Relaxed structures from a DFT study of the 180° domain wall on (10-10) in wurtzite Al0.833Zn0.083Ti0.083N

They can include metastable forms and reference structures, such as a clean host or a free molecule. Learned potentials proposed many of the starting structures, and made any amorphous part.

The alloy with the wall at one place (Al90N108Ti9Zn9), relaxed in r2SCAN+rVV10:
216
Lattice="9.9808 0 0 0 9.4092 0 0.0302 1.5741 24.5105" pbc="T T T"
N 2.72 2.269 0.947
N 7.739 2.299 0.927
Al 9.718 2.277 0.941
Al 4.651 5.399 0.948
N 7.552 8.51 0.891
Zn 9.8 8.524 0.946
Al 4.62 2.291 0.95
N 2.786 5.401 1.021
N 7.725 5.409 1.006
Al 9.676 5.412 0.958
N 2.733 8.534 0.959
Al 4.652 8.513 0.96
Al 2.154 0.699 1.834
N 5.238 0.72 1.816
Ti 7.168 0.674 1.785
N 0.252 3.844 1.816
Al 2.17 3.848 1.824
N 5.256 3.824 1.832
Al 7.117 3.839 1.82
Al 2.171 6.952 1.837
N 5.234 6.95 1.843
N 0.27 0.795 1.888
N 0.295 6.869 1.892
Al 7.109 6.972 1.865
N 2.784 0.615 3.593
Al 9.698 0.697 3.647
Al 9.68 3.846 3.629
N 2.771 3.903 3.593
Al 4.629 3.855 3.631
N 7.738 3.879 3.615
Al 4.633 6.97 3.646
N 7.754 6.962 3.645
Al 9.659 6.959 3.638
N 7.746 0.637 3.656
Al 4.637 0.669 3.662
N 2.743 6.97 3.667
N 5.289 8.52 4.426
N 5.294 2.28 4.534
Al 2.161 5.391 4.501
N 5.255 5.401 4.548
Al 7.142 5.431 4.548
N 0.24 8.533 4.538
Al 2.153 8.543 4.504
N 0.041 2.278 4.562
Zn 2.138 2.26 4.551
Ti 7.24 2.276 4.565
N 0.252 5.394 4.563
Al 7.129 8.48 4.573
N 2.758 5.368 6.326
N 7.747 5.393 6.348
Al 9.647 5.371 6.346
Zn 4.668 8.547 6.347
N 2.596 8.558 6.346
Al 9.665 8.556 6.342
Al 4.647 2.253 6.39
N 7.752 2.291 6.415
Al 9.672 2.28 6.377
Al 4.684 5.38 6.352
N 7.758 8.52 6.369
N 2.777 2.264 6.462
N 5.321 0.769 7.21
Ti 2.212 6.974 7.247
Al 7.125 6.953 7.228
N 0.224 0.708 7.258
Al 2.144 0.731 7.281
Al 7.132 0.685 7.254
N 0.262 3.842 7.278
Al 2.171 3.805 7.273
N 5.248 3.837 7.267
Al 7.13 3.859 7.286
N 5.257 6.861 7.323
N 0.252 6.956 7.27
Zn 4.617 0.745 9.046
N 2.594 0.686 9.086
N 7.779 0.738 9.063
Al 9.713 0.722 9.076
Al 4.649 3.818 9.076
N 7.76 3.849 9.065
Al 9.663 3.836 9.079
N 2.745 3.857 9.071
Al 4.679 6.936 9.081
N 7.762 6.925 9.052
Al 9.677 6.95 9.09
N 2.755 6.97 9.108
Ti 7.191 8.544 9.95
N 0.242 2.289 9.989
Al 2.165 2.272 9.981
Al 7.137 2.304 9.974
N 5.294 2.367 10.035
N 0.267 5.403 9.991
Al 2.176 5.379 10.011
N 5.24 5.39 10.001
Al 7.124 5.362 9.951
N 5.332 8.434 10.038
N 0.208 8.522 9.989
Al 2.148 8.561 9.999
N 2.784 2.358 11.719
N 2.782 8.448 11.727
Al 4.643 2.29 11.773
N 7.748 2.283 11.771
Al 9.66 2.273 11.797
N 2.745 5.403 11.811
Al 4.635 5.356 11.789
N 7.763 5.368 11.758
Al 9.707 5.383 11.801
Al 4.63 8.562 11.795
N 7.758 8.565 11.824
Al 9.717 8.555 11.814
N 0.256 3.834 12.704
Al 2.173 3.808 12.698
N 5.269 3.842 12.709
Al 7.143 3.8 12.693
Ti 7.176 6.939 12.681
N 0.237 6.969 12.702
Al 2.18 6.981 12.693
N 5.275 6.956 12.7
N 0.123 10.114 12.699
Zn 2.172 10.128 12.697
N 5.261 10.113 12.694
Al 7.151 10.177 12.682
N 2.797 3.732 14.444
N 2.79 7.082 14.449
Al 4.642 3.831 14.503
N 7.757 3.813 14.473
Al 9.669 3.841 14.531
Al 4.628 6.944 14.527
N 7.764 6.924 14.509
Al 9.724 6.947 14.538
Al 4.634 10.145 14.497
Al 9.695 10.132 14.504
N 7.749 10.156 14.5
N 2.801 10.107 14.632
N 0.255 2.263 15.386
Al 2.193 2.268 15.384
N 5.269 2.27 15.387
Al 7.159 2.31 15.378
Al 7.198 5.332 15.414
N 0.103 5.403 15.421
Zn 2.229 5.388 15.37
N 5.258 5.4 15.352
N 0.2 8.548 15.407
N 5.294 8.541 15.366
Al 2.182 8.556 15.381
Ti 7.222 8.559 15.402
Al 5.317 5.375 17.249
Al 0.378 2.32 17.273
N 2.289 2.279 17.286
Al 5.294 2.284 17.27
N 7.25 2.288 17.275
N 7.194 5.323 17.253
Al 0.388 5.395 17.277
Al 0.39 8.518 17.299
N 2.305 8.551 17.278
Al 5.267 8.556 17.279
N 7.215 8.604 17.285
N 2.28 5.39 17.374
N 9.707 3.84 18.05
N 4.736 6.976 18.112
Al 2.844 10.129 18.149
Al 2.858 3.841 18.179
N 4.765 3.827 18.158
Al 7.872 3.875 18.165
Zn 7.911 6.892 18.181
Al 2.799 6.957 18.159
N 9.882 6.98 18.175
N 4.765 10.117 18.168
Ti 7.846 10.146 18.178
N 9.768 10.119 18.155
Zn 0.401 3.847 19.963
N 2.427 3.822 19.983
Al 5.334 3.81 19.971
N 7.245 3.835 19.97
Al 0.398 6.966 19.979
N 2.331 6.984 20.002
Ti 5.298 6.977 19.996
Al 0.388 10.13 20.014
N 2.287 10.122 19.958
Al 5.324 10.141 19.994
N 7.238 10.122 20.007
N 7.179 6.988 20.106
N 9.766 8.541 20.84
N 9.723 2.193 20.916
Al 2.866 2.279 20.889
N 4.785 2.26 20.9
Al 7.875 2.306 20.903
Al 2.826 5.378 20.889
N 4.776 5.383 20.919
Al 7.88 5.382 20.858
N 9.72 5.51 20.916
Al 2.817 8.566 20.894
N 4.753 8.585 20.915
Al 7.894 8.553 20.874
N 2.232 5.326 22.644
N 2.227 8.635 22.641
Al 0.387 2.263 22.672
N 2.28 2.268 22.694
Al 5.352 2.271 22.717
N 7.243 2.283 22.697
N 7.272 5.33 22.669
Al 0.362 5.403 22.67
Al 5.363 5.378 22.737
Al 0.357 8.565 22.673
Al 5.36 8.58 22.74
N 7.271 8.625 22.652
Al 7.894 3.805 23.543
N 9.748 10.12 23.48
Al 7.9 10.154 23.548
Al 2.83 3.837 23.56
N 4.772 3.834 23.58
N 9.782 3.833 23.565
Zn 2.767 6.98 23.562
N 5.133 6.978 23.635
Ti 7.682 6.982 23.588
N 9.681 6.986 23.561
Al 2.828 10.115 23.578
N 4.769 10.121 23.583
